Relaxed structures: I4/mmm BaO2(110) on P-3m1 Ag2BaS2(10-11)

4 cells of BaO2(110) on 2 of Ag2BaS2(10-11), with [1-11] along [2-1-1-3]; the film is strained by −0.2% and −2.9% in the plane and +1.0% along its normal. The learned potential PET-MAD placed the film on the substrate, for up to three pairs of terminations. DFT then relaxed up to 6 Å on each side of the interface, with the rest of the substrate held and the rest of the film rigid, and the same atoms of each slab alone.

The interface (28 Ag, 42 Ba, 56 O and 28 S atoms), relaxed in r2SCAN+rVV10:
154
Lattice="2.1763 8.1296 0 -8.7052 0 0 0 0 53.76" pbc="T T F"
S -6.53 3.649 7.003
S -2.177 3.649 7.003
Ag -4.354 2.37 7.191
Ag -0.001 2.37 7.191
Ba -4.354 5.799 7.265
Ba -0.001 5.799 7.265
S -6.531 7.981 7.632
S -2.179 7.981 7.632
Ag -6.53 1.087 8.516
Ag -2.177 1.087 8.516
Ag -6.529 3.968 9.605
Ag -2.177 3.968 9.605
S -4.353 5.306 10.386
S -0.001 5.306 10.386
Ba -6.531 7.499 10.714
Ba -2.179 7.499 10.714
S -6.53 1.629 11.017
S -2.177 1.629 11.017
Ag -4.353 2.958 11.684
Ag 0 2.958 11.684
Ag -4.353 5.7 13.086
Ag 0 5.7 13.086
S -6.529 7.052 13.796
S -2.176 7.052 13.796
Ba -6.529 1.138 14.055
Ba -2.176 1.138 14.055
S -4.353 3.354 14.313
S 0 3.354 14.313
Ag -6.529 4.706 15.024
Ag -2.176 4.706 15.024
Ag -6.529 7.448 16.425
Ag -2.176 7.448 16.425
S -6.529 0.67 17.136
S -2.176 0.67 17.136
Ba -4.353 2.886 17.395
Ba 0 2.886 17.395
S -6.529 5.102 17.653
S -2.176 5.102 17.653
Ag -4.353 6.454 18.364
Ag 0 6.454 18.364
Ag -6.529 1.067 19.765
Ag -2.176 1.067 19.765
S -4.353 2.418 20.476
S 0 2.418 20.476
Ba -6.529 4.634 20.734
Ba -2.176 4.634 20.734
S -4.353 6.85 20.993
S 0 6.85 20.993
Ag -4.353 0.072 21.704
Ag 0 0.072 21.704
Ag -4.353 2.814 23.105
Ag 0 2.814 23.105
S -6.536 4.153 23.8
S -2.17 4.188 23.776
Ba -4.354 6.413 24.08
Ba 0.009 6.434 24.055
S -4.368 0.469 24.36
S 0.027 0.455 24.383
Ag -2.163 1.76 24.922
Ag -6.546 1.809 25.139
Ag -6.569 4.737 26.287
Ag -2.095 4.714 26.287
Ag -4.314 3.322 27.236
S -4.37 5.873 27.186
S -0.029 5.923 27.195
Ba -4.323 0.006 27.524
S -2.102 2.178 27.49
S -6.49 2.116 27.735
Ba 2.138 8.003 27.72
Ag 0.101 3.44 27.792
O -3.933 0.536 30.209
O -6.543 6.747 30.214
Ba -5.51 4.301 30.34
O 1.516 8.063 30.383
O 0.456 3.908 30.517
Ba -0.615 6.225 30.547
Ba -1.762 2.308 30.615
Ba -6.569 0.273 30.711
O -4.41 1.849 30.709
O -2.813 4.652 30.678
O -3.314 6.034 30.701
O -7.683 2.59 30.82
O -5.812 4.999 33.123
O -5.238 3.646 33.244
O -0.324 5.691 33.239
O -0.891 7.049 33.21
Ba 1.82 7.36 33.242
O -6.909 0.924 33.331
Ba -4.156 1.277 33.315
O -1.435 1.58 33.284
O -1.991 2.942 33.322
Ba 0.75 3.321 33.29
Ba -3.09 5.316 33.267
O -4.153 7.7 33.321
Ba -6.608 0.252 35.984
O -3.857 0.591 35.984
O -4.463 1.943 35.984
Ba -1.711 2.284 35.984
O -7.665 2.623 35.984
O 0.434 3.975 35.984
Ba -5.52 4.316 35.984
O -2.769 4.656 35.984
O -3.375 6.008 35.984
Ba -0.623 6.349 35.984
O -6.577 6.688 35.984
O 1.522 8.04 35.984
O -6.911 0.927 38.692
Ba -4.159 1.268 38.692
O -1.408 1.607 38.691
O -2.015 2.959 38.692
Ba 0.737 3.3 38.692
O -5.217 3.64 38.691
O -5.823 4.991 38.692
Ba -3.071 5.333 38.692
O -0.32 5.672 38.691
O -0.927 7.024 38.692
Ba 1.825 7.365 38.692
O -4.129 7.704 38.691
Ba -6.608 0.252 41.399
O -3.857 0.591 41.399
O -4.463 1.943 41.399
Ba -1.711 2.284 41.399
O -7.665 2.623 41.399
O 0.434 3.975 41.399
Ba -5.52 4.316 41.399
O -2.769 4.656 41.399
O -3.375 6.008 41.399
Ba -0.623 6.349 41.399
O -6.577 6.688 41.399
O 1.522 8.04 41.399
O -6.896 0.928 44.128
Ba -4.161 1.261 44.101
O -1.426 1.6 44.133
O -1.999 2.96 44.128
Ba 0.736 3.294 44.101
O -5.234 3.632 44.133
O -5.808 4.992 44.128
Ba -3.073 5.326 44.101
O -0.338 5.665 44.133
O -0.911 7.025 44.128
Ba 1.824 7.359 44.101
O -4.146 7.697 44.133
Ba -6.609 0.243 46.77
O -3.871 0.583 46.759
O -4.451 1.938 46.755
Ba -1.713 2.276 46.77
O -7.68 2.616 46.759
O 0.446 3.97 46.755
Ba -5.521 4.308 46.77
O -2.783 4.648 46.759
O -3.362 6.003 46.755
Ba -0.625 6.341 46.77
O -6.592 6.68 46.759
O 1.534 8.035 46.755

The strained slab of I4/mmm BaO2(110) alone (28 Ba and 56 O atoms), relaxed in r2SCAN+rVV10:
84
Lattice="2.1763 8.1296 0 -8.7052 0 0 0 0 30.24" pbc="T T F"
O -3.869 0.588 7.046
O -4.449 1.946 7.048
O -7.678 2.621 7.046
O 0.447 3.978 7.048
O -2.781 4.653 7.046
O -3.361 6.011 7.047
O -6.59 6.686 7.046
O 1.536 8.043 7.047
Ba -6.607 0.251 7.052
Ba -1.71 2.284 7.052
Ba -5.519 4.316 7.052
Ba -0.623 6.349 7.052
O -6.892 0.931 9.699
Ba -4.159 1.268 9.702
O -1.425 1.606 9.697
O -1.995 2.963 9.699
Ba 0.738 3.3 9.702
O -5.234 3.639 9.697
O -5.804 4.996 9.699
Ba -3.07 5.333 9.702
O -0.337 5.671 9.697
O -0.907 7.028 9.699
Ba 1.826 7.365 9.702
O -4.146 7.704 9.697
Ba -6.607 0.255 12.413
O -3.856 0.594 12.413
O -4.462 1.946 12.413
Ba -1.71 2.287 12.413
O -7.664 2.626 12.413
O 0.435 3.978 12.413
Ba -5.519 4.319 12.413
O -2.768 4.659 12.413
O -3.374 6.011 12.413
Ba -0.622 6.352 12.413
O -6.576 6.691 12.413
O 1.523 8.043 12.413
O -6.91 0.929 15.121
Ba -4.159 1.271 15.12
O -1.407 1.61 15.12
O -2.014 2.962 15.121
Ba 0.738 3.303 15.12
O -5.216 3.643 15.12
O -5.822 4.994 15.121
Ba -3.07 5.335 15.12
O -0.319 5.675 15.12
O -0.926 7.027 15.121
Ba 1.826 7.368 15.12
O -4.128 7.707 15.12
Ba -6.607 0.255 17.828
O -3.856 0.594 17.828
O -4.462 1.946 17.828
Ba -1.71 2.287 17.828
O -7.664 2.626 17.828
O 0.435 3.978 17.828
Ba -5.519 4.319 17.828
O -2.768 4.659 17.828
O -3.374 6.011 17.828
Ba -0.622 6.352 17.828
O -6.576 6.691 17.828
O 1.523 8.043 17.828
Ba -4.16 1.264 20.529
Ba 0.737 3.297 20.529
Ba -3.072 5.329 20.529
Ba 1.825 7.362 20.529
O -6.895 0.931 20.556
O -1.425 1.603 20.562
O -1.998 2.963 20.556
O -5.233 3.635 20.562
O -5.807 4.995 20.556
O -0.337 5.668 20.562
O -0.91 7.028 20.556
O -4.145 7.7 20.562
Ba -6.609 0.246 23.198
O -3.87 0.586 23.187
O -4.45 1.941 23.184
Ba -1.712 2.279 23.198
O -7.679 2.619 23.187
O 0.447 3.973 23.184
Ba -5.52 4.311 23.198
O -2.782 4.651 23.187
O -3.361 6.005 23.184
Ba -0.624 6.344 23.198
O -6.591 6.683 23.187
O 1.535 8.038 23.184
